Relaxed crystal structures

Bi15TcO8Se16 (P4mm), relaxed in r2SCAN+rVV10:
{"group": "P4mm", "cell": {"a": 8.082, "c": 14.605}, "sites": [["Tc", "1a", 0, 0, 0.0316], ["Bi", "1b", 0.5, 0.5, 0.0953], ["Bi", "2c", 0.5, 0, 0.0881], ["Bi", "4d", 0.2572, 0.2572, 0.9168], ["O", "4e", 0.2455, 0, 0.0013], ["O", "4f", 0.2479, 0.5, 0.0009], ["Se", "4d", 0.2509, 0.2509, 0.1819], ["Bi", "4d", 0.2502, 0.2502, 0.3621], ["Se", "1a", 0, 0, 0.4016], ["Se", "1b", 0.5, 0.5, 0.4022], ["Se", "2c", 0.5, 0, 0.3993], ["Se", "4d", 0.2499, 0.2499, 0.601], ["Bi", "1a", 0, 0, 0.6376], ["Bi", "1b", 0.5, 0.5, 0.6323], ["Bi", "2c", 0.5, 0, 0.6366], ["Se", "1a", 0, 0, 0.8183], ["Se", "1b", 0.5, 0.5, 0.8163], ["Se", "2c", 0.5, 0, 0.8174]]}

LaBi14TcO8Se16 (P4mm), relaxed in r2SCAN+rVV10:
{"group": "P4mm", "cell": {"a": 8.1, "c": 14.6}, "sites": [["Tc", "1a", 0, 0, 0.0331], ["La", "1b", 0.5, 0.5, 0.0937], ["Bi", "2c", 0.5, 0, 0.0875], ["Bi", "4d", 0.2554, 0.2554, 0.9164], ["O", "4e", 0.2447, 0, 0.0011], ["O", "4f", 0.2444, 0.5, 0.0007], ["Se", "4d", 0.2453, 0.2453, 0.1831], ["Bi", "4d", 0.2495, 0.2495, 0.3629], ["Se", "1a", 0, 0, 0.4036], ["Se", "1b", 0.5, 0.5, 0.4018], ["Se", "2c", 0.5, 0, 0.3994], ["Se", "4d", 0.2501, 0.2501, 0.6021], ["Bi", "1a", 0, 0, 0.6367], ["Bi", "1b", 0.5, 0.5, 0.6333], ["Bi", "2c", 0.5, 0, 0.6361], ["Se", "1a", 0, 0, 0.8181], ["Se", "1b", 0.5, 0.5, 0.8174], ["Se", "2c", 0.5, 0, 0.817]]}
